Relaxed point defects in PdSeO3 (P21/m)

Each is one defect in a periodic cell, named by the atoms that it adds and removes. Nearby atoms may have rearranged, and its site needn't be the most stable one. Unless it was free, the lattice is the bulk crystal's, which may come from another functional.

Pd in place of one O atom (O35Pd13Se12, charge +2), loosely relaxed in r2SCAN+rVV10:
60
Lattice="6.2956 -6.3848 4.2393 6.2956 6.3848 4.2393 -5.7106 -6.3848 7.3552" pbc="T T T"
Se 2.06 -1.664 1.821
O 1.855 -0.288 2.797
O 1.859 -2.999 2.857
Pd 0.144 -3.203 3.891
Pd 6.184 0.219 4.22
Pd 6.183 2.975 4.215
O -1.575 -3.43 4.947
O 0.604 -1.609 5.04
O 4.615 -6.147 5.262
O 4.61 -3.437 5.255
O 4.514 0.271 5.303
O 4.51 2.917 5.293
O 6.671 -1.486 5.353
O 6.68 4.678 5.352
Se 2.314 -1.611 5.635
Se -1.81 -4.792 5.935
Se 8.35 -1.522 6.055
Se 4.403 -4.789 6.268
Se 4.288 1.597 6.352
O -0.102 -4.79 6.592
O 2.093 -6.615 6.658
O 2.092 -2.961 6.664
O 2.154 -0.283 6.692
O 6.066 -4.787 6.975
O 8.152 -2.889 7.042
O 5.987 1.599 6.983
O 8.151 -0.18 7.083
Pd 0.368 -6.43 7.688
Pd 0.365 -3.15 7.688
Pd 0.465 0.008 7.742
Pd 6.476 -6.398 8.114
Pd 6.475 -3.175 8.113
Pd 6.441 0.015 8.127
O -1.237 -6.149 8.811
O -1.243 -3.437 8.806
O 0.85 -7.973 8.875
O 0.846 -1.607 8.874
O 4.798 -6.136 9.211
Pd 1.536 -4.788 9.178
O 4.798 -3.441 9.208
O 4.723 0.231 9.187
O 6.902 -1.58 9.276
Se 2.528 -7.872 9.524
Se 2.526 -1.707 9.521
Se -1.297 -4.79 9.909
Se 8.612 -1.583 9.871
Se 4.655 -4.788 10.235
O 2.182 -6.376 10.437
O 2.186 -3.199 10.437
O 0.265 -11.173 10.491
O 2.361 -0.475 10.644
O 2.363 -9.098 10.653
O 6.37 -4.789 10.823
O 8.451 -2.908 10.932
Pd 0.609 -9.508 11.608
Pd 0.611 -0.07 11.608
Pd 6.761 -3.2 11.978
O 5.065 -6.133 13.033
O 5.062 -3.444 13.024
Se 4.868 -4.785 14.059

Pd in place of one O atom (O35Pd13Se12, charge -2), loosely relaxed in r2SCAN+rVV10:
60
Lattice="6.2956 -6.3848 4.2393 6.2956 6.3848 4.2393 -5.7106 -6.3848 7.3552" pbc="T T T"
Pd 0.043 0.028 0.056
O 0.484 -1.494 1.299
Se 2.156 -1.56 1.893
O 1.972 -2.927 2.906
O 2.02 -0.242 2.982
Pd 0.212 -3.192 3.859
Pd 0.25 -0.002 3.919
Pd 6.338 -3.218 4.295
O -1.564 -3.438 4.783
O 0.654 -1.612 5.066
O 4.635 0.26 5.198
O 4.635 2.928 5.191
O 4.607 -6.129 5.323
O 4.603 -3.452 5.313
O 6.781 -1.703 5.545
Se 2.36 -1.573 5.706
Se -1.773 -4.788 5.82
Se 8.454 -1.636 6.139
Se 4.421 1.597 6.216
Se 4.42 -4.787 6.353
O -0.114 -4.788 6.502
O 2.179 -6.675 6.744
O 2.172 -2.894 6.744
O 2.127 -0.215 6.719
O 6.111 1.596 6.919
O 6.125 -4.785 6.993
O 8.267 -0.261 7.141
O 8.321 -2.943 7.241
Pd 0.285 -6.478 7.631
Pd 0.282 -3.098 7.631
Pd 6.509 0 8.101
Pd 6.545 -3.187 8.165
O -1.613 -6.152 8.384
O -1.614 -3.427 8.381
O 0.801 -8.04 8.965
O 0.802 -1.538 8.963
O 4.734 0.243 9.029
O 4.778 -6.135 9.122
O 4.776 -3.446 9.121
O 6.95 -1.578 9.314
Se 2.505 -8.043 9.53
Se -1.656 -4.788 9.463
Se 2.506 -1.532 9.526
Pd 0.672 -4.791 9.692
Se 8.659 -1.616 9.949
Se 4.574 -4.79 10.146
O 0.162 -11.172 10.446
O 2.343 -9.352 10.606
O 2.41 -6.672 10.55
O 2.412 -2.899 10.553
O 2.34 -0.217 10.595
O 6.263 -4.788 10.804
O 8.428 -2.969 10.97
Pd 0.702 -6.4 11.611
Pd 0.701 -3.177 11.606
Pd 6.692 -6.37 11.991
Pd 6.693 -3.208 11.992
O 4.953 -6.131 13.006
O 4.95 -3.456 12.998
Se 4.767 -4.791 14.039

Pd in place of one O atom (O35Pd13Se12, charge -4), loosely relaxed in r2SCAN+rVV10:
60
Lattice="6.2956 -6.3848 4.2393 6.2956 6.3848 4.2393 -5.7106 -6.3848 7.3552" pbc="T T T"
O 0.485 -1.354 1.3
Se 2.112 -1.38 1.943
O 1.915 -2.806 2.89
O 1.967 -0.121 3.099
Pd 0.205 -3.149 3.93
Pd 6.268 -6.299 4.232
Pd 6.269 -3.278 4.231
O -1.495 -3.452 5.007
O 0.573 -1.529 5.097
O 4.518 -6.132 5.217
O 4.515 -3.448 5.209
O 4.578 0.254 5.408
O 4.575 2.933 5.401
O 6.783 -1.843 5.54
Se 2.32 -1.488 5.618
Se -1.637 -4.79 6.063
Se 8.409 -1.813 6.184
Se 4.284 -4.787 6.25
Se 4.388 1.596 6.406
O 2.187 -6.728 6.631
O 0.075 -4.79 6.571
O 2.192 -2.842 6.637
O 2.158 -0.172 6.674
O 5.98 -4.787 6.897
O 8.21 -0.382 7.124
O 6.122 1.598 7.055
O 8.265 -3.065 7.347
Pd 0.47 -6.466 7.705
Pd 0.47 -3.112 7.703
Pd 6.385 -6.327 8.142
Pd 6.384 -3.246 8.14
Pd 6.5 -0.043 8.167
O -1.16 -6.138 8.724
O 4.458 -6.139 8.714
O -1.163 -3.449 8.713
O 4.455 -3.43 8.704
O 0.853 -8.066 8.901
O 0.849 -1.512 8.902
O 4.801 0.254 9.248
O 6.867 -1.661 9.335
Pd 1.501 -4.789 9.528
Se 2.53 -8.191 9.551
Se 2.527 -1.387 9.551
Se 3.93 -4.781 9.713
Se 8.615 -1.699 9.854
Se -0.836 -4.789 9.978
O 0.028 -11.173 10.366
O 2.277 -9.573 10.532
O 2.273 -0.002 10.528
O 2.424 -6.964 10.706
O 6.387 -4.788 10.747
O 2.423 -2.611 10.708
O 8.455 -3.013 10.913
Pd 0.503 -6.414 11.509
Pd 0.504 -3.164 11.508
Pd 6.695 -6.288 11.9
Pd 6.697 -3.288 11.899
O 4.908 -6.133 12.896
O 4.909 -3.446 12.892
Se 4.651 -4.788 13.883

Pd in place of one O atom (O35Pd13Se12, charge -1, atomic moments summing to 1 μB), loosely relaxed in r2SCAN+rVV10:
60
Lattice="6.2956 -6.3848 4.2393 6.2956 6.3848 4.2393 -5.7106 -6.3848 7.3552" pbc="T T T"
Pd 0.04 0.018 0.053
O 0.469 -1.499 1.293
Se 2.149 -1.563 1.89
O 1.961 -2.933 2.894
O 2.014 -0.243 2.972
Pd 0.208 -3.194 3.855
Pd 0.25 -0.001 3.921
Pd 6.335 -3.209 4.292
O -1.564 -3.435 4.791
O 0.645 -1.618 5.057
O 4.625 0.255 5.223
O 4.624 2.932 5.215
O 4.622 -6.131 5.333
O 4.618 -3.451 5.323
O 6.766 -1.696 5.538
Se 2.349 -1.591 5.703
Se -1.78 -4.788 5.814
Se 8.446 -1.63 6.136
Se 4.408 1.597 6.235
Se 4.433 -4.788 6.357
O -0.103 -4.788 6.467
O 2.162 -6.65 6.739
O 2.156 -2.92 6.739
O 2.124 -0.237 6.719
O 6.104 1.597 6.926
O 6.134 -4.785 6.998
O 8.257 -0.253 7.131
O 8.315 -2.94 7.229
Pd 0.297 -6.444 7.622
Pd 0.294 -3.134 7.624
Pd 0.402 0.008 7.747
Pd 6.506 0.004 8.097
Pd 6.547 -3.188 8.165
O -1.573 -6.152 8.409
O -1.576 -3.432 8.406
O 0.793 -8.006 8.919
O 0.794 -1.572 8.919
O 4.734 0.239 9.035
O 4.794 -6.138 9.142
O 4.793 -3.442 9.139
O 6.942 -1.571 9.303
Se 2.496 -8.004 9.516
Se -1.593 -4.791 9.495
Se 2.497 -1.568 9.516
Pd 0.696 -4.792 9.733
Se 8.648 -1.598 9.946
Se 4.594 -4.789 10.161
O 0.176 -11.173 10.456
O 2.362 -6.614 10.514
O 2.366 -2.953 10.52
O 2.327 -9.305 10.595
O 2.324 -0.262 10.587
O 6.281 -4.789 10.816
O 8.425 -2.948 10.966
Pd 0.682 -6.404 11.632
Pd 0.681 -3.173 11.627
Pd 6.698 -3.203 11.987
O 4.975 -6.137 13.015
O 4.973 -3.453 13.008
Se 4.783 -4.792 14.041

Pd in place of one O atom (O35Pd13Se12, charge -3, atomic moments summing to 1 μB), loosely relaxed in r2SCAN+rVV10:
60
Lattice="6.2956 -6.3848 4.2393 6.2956 6.3848 4.2393 -5.7106 -6.3848 7.3552" pbc="T T T"
O 0.47 -1.328 1.316
Se 2.096 -1.346 1.984
O 1.912 -2.772 2.926
O 1.905 -0.084 3.128
Pd 0.196 -3.139 3.931
Pd 6.25 -6.288 4.228
Pd 6.251 -3.286 4.229
O -1.509 -3.455 4.974
O 0.534 -1.521 5.108
O 4.5 -6.134 5.216
O 4.495 -3.449 5.207
O 4.769 0.259 5.264
O 4.777 2.924 5.255
O 6.767 -1.867 5.561
Se 2.29 -1.495 5.62
Se -1.67 -4.793 6.016
Se 4.242 -4.789 6.239
Se 8.395 -1.843 6.226
Se 4.499 1.595 6.255
O 2.149 -6.721 6.634
O 0.038 -4.792 6.576
O 2.148 -2.851 6.642
O 2.174 -0.169 6.663
O 5.928 -4.786 6.921
O 6.163 1.595 7.048
O 8.207 -0.413 7.16
O 8.206 -3.1 7.376
Pd 0.45 -6.464 7.704
Pd 0.445 -3.117 7.704
Pd 6.317 -6.315 8.164
Pd 6.317 -3.258 8.163
Pd 6.492 -0.055 8.169
O -1.253 -6.157 8.7
O 4.374 -6.124 8.724
O -1.261 -3.434 8.692
O 4.373 -3.447 8.719
O 0.872 -8.032 8.916
O 0.863 -1.545 8.918
O 4.787 0.252 9.216
O 6.832 -1.671 9.348
Se 2.565 -8.223 9.532
Se 2.559 -1.352 9.527
Pd 1.292 -4.789 9.653
Se -1.081 -4.792 9.807
Se 3.85 -4.784 9.751
Se 8.589 -1.696 9.855
O 0.009 -11.17 10.366
O 2.259 -9.589 10.515
O 2.253 0.018 10.505
O 2.623 -7.013 10.719
O 2.626 -2.557 10.72
O 6.364 -4.787 10.775
O 8.476 -3.019 10.902
Pd 0.869 -6.441 11.64
Pd 0.877 -3.137 11.638
Pd 6.704 -6.29 11.914
Pd 6.709 -3.285 11.912
O 4.912 -6.136 12.896
O 4.915 -3.433 12.891
Se 4.636 -4.782 13.867

Pd in place of one Se atom (O36Pd13Se11, charge -2), loosely relaxed in r2SCAN+rVV10:
60
Lattice="6.2956 -6.3848 4.2393 6.2956 6.3848 4.2393 -5.7106 -6.3848 7.3552" pbc="T T T"
Se 2.193 -1.532 1.762
O 2.106 -0.086 2.771
O 1.996 -2.762 2.921
Pd 0.348 0.056 3.839
Pd 0.259 -3.146 3.943
Pd 6.25 -6.368 4.245
Pd 6.251 -3.214 4.242
Pd 6.318 0.055 4.304
Pd 6.316 3.137 4.304
O -1.485 -3.433 4.912
O 0.704 -1.517 5.058
O 4.556 -6.138 5.339
O 4.554 -3.449 5.331
O 6.784 -1.687 5.435
O 4.643 2.951 5.45
O 6.787 4.878 5.439
O 4.647 0.237 5.454
Se 2.355 -1.566 5.812
Se -1.755 -4.79 5.961
Se 8.485 -1.663 5.997
Se 4.401 -4.79 6.359
Se 4.446 1.596 6.441
O -0.019 -4.792 6.521
O 2.127 -6.671 6.838
O 2.129 -2.899 6.838
O 2.087 -0.22 6.826
O 6.154 -4.788 6.89
O 8.4 -3.101 7.012
O 8.286 -0.427 7.149
O 6.166 1.597 7.079
Pd 0.258 -6.353 7.722
Pd 0.26 -3.23 7.72
O -1.651 -6.195 8.133
O -1.655 -3.4 8.108
Pd 6.642 -3.246 8.078
Pd 6.556 -0.045 8.182
O 0.659 -7.968 8.936
O 0.654 -1.611 8.934
O 4.865 -6.135 9.047
O 4.864 -3.445 9.043
O 4.811 0.237 9.15
Pd -2.491 -4.789 9.198
O 7.001 -1.674 9.298
Se 2.384 -7.989 9.51
Se 2.38 -1.589 9.508
Se 4.599 -4.789 10.059
Se 8.649 -1.623 10.056
O 0.022 -11.177 10.426
O 2.205 -9.362 10.509
O 2.305 -6.648 10.537
O 2.304 -2.924 10.542
O 2.199 -0.212 10.501
O 0.165 -4.789 10.615
O 6.233 -4.789 10.823
O 8.384 -2.968 11.072
Pd 6.597 -6.4 11.997
Pd 6.597 -3.179 11.998
O 4.846 -6.132 12.969
O 4.846 -3.457 12.967
Se 4.642 -4.794 14.001

Pd in place of one Se atom (O36Pd13Se11, charge -1, atomic moments summing to 0.9 μB), loosely relaxed in r2SCAN+rVV10:
60
Lattice="6.2956 -6.3848 4.2393 6.2956 6.3848 4.2393 -5.7106 -6.3848 7.3552" pbc="T T T"
Se 2.184 -1.567 1.761
O 2.069 -0.139 2.776
O 1.983 -2.818 2.894
Pd 0.321 0.034 3.843
Pd 0.248 -3.162 3.901
Pd 6.285 -3.2 4.25
Pd 6.287 -6.385 4.251
Pd 6.24 0.072 4.261
Pd 6.244 3.122 4.261
O -1.501 -3.436 4.873
O 0.688 -1.552 5.032
O 4.588 -6.142 5.327
O 4.582 -3.448 5.318
O 6.766 -1.63 5.41
O 4.576 0.245 5.4
O 4.575 2.948 5.396
O 6.774 4.818 5.415
Se 2.341 -1.596 5.789
Se -1.761 -4.79 5.894
Se 8.471 -1.628 5.995
Se 4.42 -4.792 6.341
Se 4.401 1.598 6.403
O -0.084 -4.791 6.551
O 2.095 -6.632 6.793
O 2.1 -2.935 6.798
O 2.089 -0.242 6.795
O 6.156 -4.79 6.912
O 8.363 -3.052 7.013
O 6.125 1.597 7.017
O 8.274 -0.372 7.122
Pd 0.256 -6.375 7.732
Pd 0.255 -3.203 7.726
Pd 6.619 -3.23 8.084
Pd 6.542 -0.032 8.136
O -1.562 -3.328 8.346
O -1.555 -6.259 8.373
O 0.694 -7.977 8.934
O 0.695 -1.603 8.931
O 4.859 -6.144 9.072
O 4.859 -3.443 9.068
O 4.796 0.24 9.112
O 6.984 -1.641 9.269
Pd -2.327 -4.787 9.369
Se 2.405 -7.953 9.524
Se 2.405 -1.623 9.521
Se 8.635 -1.59 10.029
Se 4.611 -4.792 10.079
O 0.098 -11.178 10.443
O 2.254 -9.312 10.544
O 2.246 -6.593 10.525
O 2.25 -2.979 10.526
O 2.252 -0.261 10.537
O 0.057 -4.786 10.554
O 6.254 -4.79 10.828
O 8.385 -2.941 11.04
Pd 6.627 -6.395 11.998
Pd 6.626 -3.183 11.997
O 4.896 -6.136 12.999
O 4.894 -3.458 12.993
Se 4.709 -4.794 14.027

Pd in place of one Se atom (O36Pd13Se11, charge -3, atomic moments summing to 1 μB), loosely relaxed in r2SCAN+rVV10:
60
Lattice="6.2956 -6.3848 4.2393 6.2956 6.3848 4.2393 -5.7106 -6.3848 7.3552" pbc="T T T"
Se 2.199 -1.508 1.743
O 2.157 -0.058 2.717
O 2.016 -2.728 2.919
Pd 0.341 0.086 3.847
Pd 0.284 -3.14 3.947
Pd 6.232 -3.21 4.236
Pd 6.289 0.047 4.324
Pd 6.29 3.143 4.325
O -1.465 -3.435 4.908
O 0.723 -1.535 5.093
O 4.503 -6.131 5.264
O 4.498 -3.452 5.259
O 6.77 -1.695 5.443
O 6.772 4.887 5.444
O 4.632 0.235 5.49
O 4.63 2.948 5.485
Se 2.358 -1.568 5.829
Se -1.737 -4.787 5.973
Se 8.49 -1.684 5.981
Se 4.399 -4.79 6.32
O 0.024 -4.79 6.494
Se 4.457 1.593 6.485
O 6.109 -4.785 6.778
O 2.173 -6.674 6.867
O 2.175 -2.9 6.878
O 2.092 -0.221 6.852
O 8.446 -3.13 6.961
O 6.187 1.595 7.079
O 8.308 -0.459 7.152
Pd 0.292 -6.347 7.7
Pd 0.29 -3.233 7.699
O -1.63 -6.182 8.043
O -1.635 -3.406 8.027
Pd 6.637 -3.278 8.081
Pd 6.578 -0.055 8.186
Pd 12.53 0.017 8.476
O 0.66 -7.957 8.933
O 0.656 -1.623 8.934
O 4.823 -6.135 9.118
Pd -2.47 -4.789 9.135
O 4.831 -3.45 9.108
O 4.833 0.242 9.15
O 7.02 -1.663 9.329
Se 2.379 -7.972 9.52
Se 2.376 -1.604 9.517
Se 4.555 -4.789 10.11
Se 8.656 -1.626 10.066
O 0.02 -11.175 10.413
O 2.202 -9.346 10.518
O 2.199 -0.227 10.51
O 2.268 -6.636 10.552
O 0.121 -4.789 10.644
O 2.269 -2.936 10.554
O 6.218 -4.789 10.861
O 8.39 -2.968 11.094
Pd 6.595 -6.398 12.01
Pd 6.597 -3.183 12.011
O 4.836 -6.133 12.979
O 4.838 -3.452 12.973
Se 4.635 -4.791 14.005

Se in place of one O atom (O35Pd12Se13, charge -2), loosely relaxed in r2SCAN+rVV10:
60
Lattice="6.2956 -6.3848 4.2393 6.2956 6.3848 4.2393 -5.7106 -6.3848 7.3552" pbc="T T T"
O 0.508 -1.431 1.288
Se 2.168 -1.554 1.9
O 1.944 -2.94 2.874
O 2.034 -0.271 3.037
Pd 0.211 -3.186 3.877
Pd 0.235 0.002 3.916
Pd 6.319 -6.314 4.261
Pd 6.318 -3.264 4.259
O -1.529 -3.444 4.849
O 0.642 -1.598 5.065
O 4.679 0.247 5.194
O 4.677 2.948 5.191
O 4.595 -6.132 5.316
O 4.592 -3.451 5.309
O 6.802 -1.764 5.526
Se 2.354 -1.543 5.7
Se -1.711 -4.789 5.898
Se 8.46 -1.643 6.141
Se 4.452 1.599 6.191
Se 4.405 -4.789 6.343
O -0.028 -4.789 6.556
O 2.198 -6.706 6.744
O 2.201 -2.867 6.739
O 2.105 -0.186 6.709
O 6.104 1.598 6.941
O 6.12 -4.787 6.977
O 8.234 -0.249 7.104
O 8.33 -2.915 7.289
Pd 0.35 -6.461 7.694
Pd 0.354 -3.115 7.693
Pd 6.506 -0.004 8.116
Pd 6.529 -3.194 8.158
O -1.617 -6.135 8.383
O -1.618 -3.435 8.378
O 0.809 -8.064 8.955
O 0.813 -1.516 8.959
O 4.743 -6.14 9.072
O 4.741 -3.441 9.071
O 4.767 0.247 9.095
O 6.934 -1.593 9.308
Se -1.958 -4.782 9.396
Se 2.523 -8.171 9.511
Se 2.526 -1.405 9.512
Se 8.646 -1.644 9.943
Se 0.639 -4.781 10.02
Se 4.511 -4.79 10.089
O 0.078 -11.175 10.409
O 2.299 -9.533 10.51
O 2.297 -0.041 10.507
O 2.499 -6.897 10.636
O 2.503 -2.673 10.645
O 6.184 -4.791 10.782
O 8.401 -3.001 10.954
Pd 0.726 -6.499 11.571
Pd 0.727 -3.075 11.571
Pd 6.647 -6.368 11.965
Pd 6.647 -3.214 11.963
O 4.894 -6.133 12.967
O 4.894 -3.456 12.958
Se 4.687 -4.791 13.995

Se in place of one O atom (O35Pd12Se13, charge -1, atomic moments summing to 0.9 μB), loosely relaxed in r2SCAN+rVV10:
60
Lattice="6.2956 -6.3848 4.2393 6.2956 6.3848 4.2393 -5.7106 -6.3848 7.3552" pbc="T T T"
O 0.498 -1.437 1.283
Se 2.166 -1.557 1.89
O 1.942 -2.94 2.866
O 2.033 -0.263 3.008
Pd 0.216 -3.189 3.87
Pd 0.243 0.002 3.911
Pd 6.319 -6.319 4.263
Pd 6.318 -3.259 4.26
O -1.527 -3.439 4.839
O 0.644 -1.606 5.055
O 4.665 0.245 5.219
O 4.663 2.951 5.216
O 4.61 -6.132 5.321
O 4.606 -3.45 5.314
O 6.792 -1.757 5.52
Se 2.347 -1.566 5.707
Se -1.718 -4.79 5.871
Se 8.46 -1.639 6.13
Se 4.442 1.599 6.216
Se 4.42 -4.788 6.347
O -0.035 -4.789 6.524
O 2.102 -0.203 6.707
O 2.178 -6.682 6.751
O 2.18 -2.887 6.752
O 6.108 1.598 6.94
O 6.131 -4.787 6.979
O 8.233 -0.249 7.096
O 8.329 -2.924 7.258
Pd 0.336 -6.451 7.668
Pd 0.336 -3.124 7.666
Pd 6.511 0 8.108
Pd 6.537 -3.192 8.151
O -1.583 -6.145 8.417
O -1.586 -3.431 8.41
O 0.8 -8.044 8.923
O 0.801 -1.534 8.926
O 4.762 -6.14 9.086
O 4.76 -3.442 9.085
O 4.769 0.242 9.083
O 6.936 -1.583 9.295
Se -1.88 -4.785 9.432
Se 2.513 -8.147 9.509
Se 2.513 -1.431 9.511
Se 8.639 -1.62 9.946
Se 0.562 -4.785 10.08
Se 4.534 -4.79 10.101
O 0.098 -11.175 10.415
O 2.29 -9.502 10.512
O 2.288 -0.07 10.509
O 2.461 -6.861 10.62
O 2.463 -2.712 10.628
O 6.21 -4.79 10.786
O 8.397 -2.981 10.949
Pd 0.704 -6.505 11.592
Pd 0.704 -3.07 11.593
Pd 6.656 -6.368 11.962
Pd 6.655 -3.211 11.961
O 4.921 -6.137 12.977
O 4.919 -3.453 12.971
Se 4.709 -4.793 14
